Relaxed structures: P2/c InNbO4(010) on F-43m BeSe(110)

3 cells of InNbO4(010) on 4 of BeSe(110), with [001] along [001]; the film is strained by +1.1% and −0.7% in the plane and −0.1% along its normal. The learned potential PET-MAD placed the film on the substrate, for up to three pairs of terminations. DFT then relaxed up to 6 Å on each side of the interface, with the rest of the substrate held and the rest of the film rigid, and the same atoms of each slab alone.

The interface (40 Be, 24 In, 24 Nb, 96 O and 40 Se atoms), relaxed in r2SCAN+rVV10:
224
Lattice="0 5.1555 0 -14.582 0 0 0 0 53.76" pbc="T T F"
Se -14.58 1.208 6.92
Se -10.934 1.208 6.92
Se -7.289 1.208 6.92
Se -3.643 1.208 6.92
Be -12.757 2.209 7.468
Be -9.112 2.209 7.468
Be -5.466 2.209 7.468
Be -1.821 2.209 7.468
Be -14.579 0.011 8.798
Be -10.934 0.011 8.798
Be -7.288 0.011 8.798
Be -3.643 0.011 8.798
Se -12.758 3.871 8.86
Se -9.112 3.871 8.86
Se -5.467 3.871 8.86
Se -1.821 3.871 8.86
Se -10.936 1.28 10.667
Se -7.29 1.28 10.667
Se -3.645 1.28 10.667
Se 0.001 1.28 10.667
Be -12.758 2.573 10.689
Be -9.112 2.573 10.689
Be -5.467 2.573 10.689
Be -1.821 2.573 10.689
Be -10.937 0 12.489
Be -7.291 0 12.489
Be -3.646 0 12.489
Be 0 0 12.489
Se -12.759 3.867 12.489
Se -9.114 3.867 12.489
Se -5.468 3.867 12.489
Se -1.823 3.867 12.489
Se -10.937 1.289 14.311
Se -7.291 1.289 14.311
Se -3.646 1.289 14.311
Se 0 1.289 14.311
Be -12.759 2.578 14.311
Be -9.114 2.578 14.311
Be -5.468 2.578 14.311
Be -1.823 2.578 14.311
Be -10.937 0 16.134
Be -7.291 0 16.134
Be -3.646 0 16.134
Be 0 0 16.134
Se -12.759 3.867 16.134
Se -9.114 3.867 16.134
Se -5.468 3.867 16.134
Se -1.823 3.867 16.134
Se -10.937 1.289 17.957
Se -7.291 1.289 17.957
Se -3.646 1.289 17.957
Se 0 1.289 17.957
Be -12.759 2.578 17.957
Be -9.114 2.578 17.957
Be -5.468 2.578 17.957
Be -1.823 2.578 17.957
Se -9.125 3.893 19.732
Se -5.47 3.869 19.735
Be -14.573 0.004 19.805
Be -10.947 0.02 19.814
Se -12.758 3.859 19.797
Se -1.822 3.871 19.772
Be -7.292 5.142 19.76
Be -3.654 5.143 19.763
Be -1.858 2.516 21.53
Be -9.071 2.585 21.492
Be -5.499 2.587 21.532
Se -7.296 1.3 21.551
Se -3.682 1.276 21.577
Be -12.746 2.572 21.642
Se -10.897 1.318 21.673
Se -0.017 1.291 21.657
Se -9.026 3.734 23.314
Se -1.909 3.827 23.317
Se -5.533 3.935 23.262
Se -12.768 4.023 23.335
Be -3.62 0.157 23.523
Be -7.55 0.253 23.503
Be -10.769 5.096 23.489
Be -0.181 0.061 23.574
O -3.483 1.04 24.827
O -7.911 1.123 24.845
O -0.561 0.665 24.945
O -10.472 0.086 25.083
O -12.589 1.47 25.314
In -6.781 2.996 25.38
In -11.575 3.276 25.524
In -2.071 2.566 25.553
O -5.896 4.961 25.71
Nb -9.136 0.619 26.278
Nb -4.457 0.496 26.433
Nb -13.865 0.772 26.359
O -8.18 4.08 26.641
O -10.136 2.288 26.677
O -3.314 4 26.664
O -5.388 2.222 26.807
O -0.459 2.381 26.838
O -12.947 4.237 26.783
O -8.057 1.582 27.832
O -3.116 1.579 27.786
O -10.182 4.841 27.882
O -0.457 4.907 27.941
O -12.943 1.699 27.982
O -5.199 4.821 28.182
Nb -9.124 3.22 28.319
Nb -4.228 3.166 28.379
Nb -14.048 3.305 28.406
In -11.573 0.649 29.182
In -6.723 0.662 29.204
In -1.839 0.659 29.2
O -10.367 2.428 29.495
O -7.858 3.991 29.491
O -2.956 3.96 29.528
O -5.494 2.391 29.563
O -0.656 2.447 29.591
O -12.718 4.036 29.568
O -12.715 1.424 30.915
O -7.854 1.424 30.915
O -2.994 1.424 30.915
O -10.398 5.027 30.913
O -5.537 5.027 30.913
O -0.676 5.027 30.913
In -11.556 3.225 31.271
In -6.695 3.225 31.271
In -1.834 3.225 31.271
Nb -13.988 0.647 32.072
Nb -9.127 0.647 32.072
Nb -4.266 0.647 32.072
O -10.177 2.257 32.534
O -5.316 2.257 32.534
O -0.455 2.257 32.534
O -12.937 4.194 32.528
O -8.077 4.194 32.528
O -3.216 4.194 32.528
O -12.939 1.614 33.697
O -8.078 1.614 33.697
O -3.218 1.614 33.697
O -10.175 4.836 33.695
O -5.315 4.836 33.695
O -0.454 4.836 33.695
Nb -13.988 3.225 34.154
Nb -9.127 3.225 34.154
Nb -4.267 3.225 34.154
In -11.557 0.648 34.956
In -6.696 0.648 34.956
In -1.836 0.648 34.956
O -10.395 2.448 35.314
O -5.535 2.448 35.314
O -0.674 2.448 35.314
O -12.714 4.001 35.31
O -7.853 4.001 35.31
O -2.993 4.001 35.31
O -12.715 1.424 36.692
O -7.854 1.424 36.692
O -2.994 1.424 36.692
O -10.398 5.027 36.691
O -5.537 5.027 36.691
O -0.676 5.027 36.691
In -11.556 3.225 37.048
In -6.695 3.225 37.048
In -1.834 3.225 37.048
Nb -13.988 0.647 37.849
Nb -9.127 0.647 37.849
Nb -4.266 0.647 37.849
O -10.177 2.257 38.311
O -5.316 2.257 38.311
O -0.455 2.257 38.311
O -12.937 4.194 38.306
O -8.077 4.194 38.306
O -3.216 4.194 38.306
O -12.939 1.614 39.474
O -8.078 1.614 39.474
O -3.218 1.614 39.474
O -10.175 4.836 39.472
O -5.315 4.836 39.472
O -0.454 4.836 39.472
Nb -13.988 3.225 39.931
Nb -9.127 3.225 39.931
Nb -4.267 3.225 39.931
In -11.557 0.648 40.733
In -6.696 0.648 40.733
In -1.836 0.648 40.733
O -10.395 2.448 41.092
O -5.535 2.448 41.092
O -0.674 2.448 41.092
O -12.714 4.001 41.087
O -7.853 4.001 41.087
O -2.993 4.001 41.087
O -12.727 1.436 42.44
O -7.866 1.436 42.44
O -3.006 1.436 42.44
O -10.384 5.012 42.438
O -5.523 5.012 42.438
O -0.662 5.012 42.438
In -11.556 3.226 42.833
In -6.696 3.226 42.833
In -1.835 3.226 42.833
Nb -13.987 0.647 43.582
Nb -9.127 0.647 43.582
Nb -4.266 0.647 43.582
O -10.181 2.233 44.08
O -5.321 2.233 44.08
O -0.46 2.233 44.08
O -12.93 4.222 44.078
O -8.07 4.222 44.078
O -3.209 4.222 44.078
O -12.928 1.673 45.218
O -8.067 1.673 45.218
O -3.206 1.673 45.218
O -10.191 4.778 45.214
O -5.33 4.778 45.214
O -0.469 4.778 45.214
Nb -13.995 3.221 45.784
Nb -9.134 3.221 45.784
Nb -4.274 3.221 45.784
In -11.561 0.642 46.306
In -6.701 0.642 46.306
In -1.84 0.642 46.306
O -10.296 2.232 46.864
O -5.436 2.232 46.864
O -0.575 2.232 46.864
O -12.831 4.213 46.864
O -7.97 4.213 46.864
O -3.109 4.213 46.864

The strained slab of P2/c InNbO4(010) alone (24 In, 24 Nb and 96 O atoms), relaxed in r2SCAN+rVV10:
144
Lattice="0 5.1555 0 -14.582 0 0 0 0 35.84" pbc="T T F"
O -12.84 1.622 7.057
O -7.98 1.622 7.057
O -3.119 1.622 7.057
O -10.305 4.809 7.058
O -5.444 4.809 7.058
O -0.583 4.809 7.058
In -11.572 3.215 7.603
In -6.712 3.215 7.603
In -1.851 3.215 7.604
Nb -14.003 0.638 8.141
Nb -9.142 0.638 8.141
Nb -4.282 0.638 8.141
O -10.211 2.191 8.713
O -5.351 2.191 8.713
O -0.49 2.19 8.713
O -12.93 4.244 8.712
O -8.07 4.244 8.712
O -3.209 4.244 8.712
O -12.944 1.634 9.837
O -8.083 1.634 9.838
O -3.223 1.634 9.838
O -10.195 4.801 9.838
O -5.334 4.801 9.838
O -0.473 4.801 9.838
Nb -13.999 3.217 10.332
Nb -9.139 3.217 10.332
Nb -4.278 3.217 10.331
In -11.57 0.64 11.088
In -6.709 0.64 11.088
In -1.848 0.64 11.088
O -10.393 2.427 11.483
O -5.532 2.427 11.483
O -0.672 2.427 11.483
O -12.744 4.008 11.481
O -7.884 4.008 11.481
O -3.023 4.008 11.481
O -12.727 1.417 12.834
O -7.866 1.417 12.834
O -3.006 1.417 12.834
O -10.41 5.02 12.832
O -5.549 5.02 12.832
O -0.688 5.02 12.832
In -11.568 3.218 13.19
In -6.707 3.218 13.19
In -1.846 3.218 13.19
Nb -14 0.64 13.991
Nb -9.139 0.64 13.991
Nb -4.278 0.64 13.991
O -12.95 4.187 14.447
O -8.089 4.187 14.447
O -3.228 4.187 14.447
O -10.189 2.251 14.452
O -5.328 2.251 14.452
O -0.467 2.251 14.452
O -12.951 1.608 15.615
O -8.091 1.608 15.615
O -3.23 1.608 15.615
O -10.188 4.829 15.614
O -5.327 4.829 15.614
O -0.466 4.829 15.614
Nb -14 3.218 16.072
Nb -9.139 3.218 16.072
Nb -4.279 3.218 16.072
In -11.569 0.641 16.874
In -6.709 0.641 16.874
In -1.848 0.641 16.874
O -10.407 2.441 17.233
O -5.547 2.441 17.233
O -0.686 2.441 17.233
O -12.726 3.994 17.229
O -7.865 3.994 17.229
O -3.005 3.994 17.229
O -12.727 1.417 18.611
O -7.866 1.417 18.611
O -3.006 1.417 18.611
O -10.41 5.02 18.609
O -5.549 5.02 18.609
O -0.688 5.02 18.609
In -11.568 3.218 18.967
In -6.707 3.218 18.967
In -1.846 3.218 18.967
Nb -14 0.64 19.768
Nb -9.139 0.64 19.768
Nb -4.278 0.64 19.768
O -10.189 2.251 20.229
O -5.328 2.251 20.229
O -0.467 2.251 20.229
O -12.95 4.187 20.224
O -8.089 4.187 20.224
O -3.228 4.187 20.224
O -12.951 1.608 21.392
O -8.091 1.608 21.392
O -3.23 1.608 21.392
O -10.188 4.829 21.391
O -5.327 4.829 21.391
O -0.466 4.829 21.391
Nb -14 3.218 21.849
Nb -9.139 3.218 21.849
Nb -4.279 3.218 21.849
In -11.569 0.641 22.651
In -6.709 0.641 22.651
In -1.848 0.641 22.651
O -10.407 2.441 23.01
O -5.547 2.441 23.01
O -0.686 2.441 23.01
O -12.726 3.994 23.006
O -7.865 3.994 23.006
O -3.005 3.994 23.006
O -12.739 1.43 24.359
O -7.879 1.43 24.359
O -3.018 1.43 24.359
O -10.396 5.006 24.356
O -5.535 5.006 24.356
O -0.674 5.006 24.356
In -11.569 3.219 24.752
In -6.708 3.219 24.752
In -1.847 3.219 24.752
Nb -13.999 0.64 25.5
Nb -9.139 0.64 25.5
Nb -4.278 0.64 25.5
O -10.193 2.226 25.998
O -5.333 2.226 25.998
O -0.472 2.226 25.998
O -12.942 4.215 25.996
O -8.082 4.215 25.996
O -3.221 4.215 25.996
O -12.94 1.666 27.137
O -8.079 1.666 27.137
O -3.218 1.666 27.137
O -10.203 4.771 27.133
O -5.342 4.771 27.133
O -0.481 4.771 27.133
Nb -14.007 3.215 27.702
Nb -9.146 3.215 27.702
Nb -4.286 3.215 27.702
In -11.573 0.635 28.224
In -6.713 0.635 28.224
In -1.852 0.635 28.224
O -10.309 2.225 28.783
O -5.448 2.225 28.783
O -0.587 2.225 28.783
O -12.843 4.206 28.782
O -7.982 4.206 28.782
O -3.121 4.206 28.782
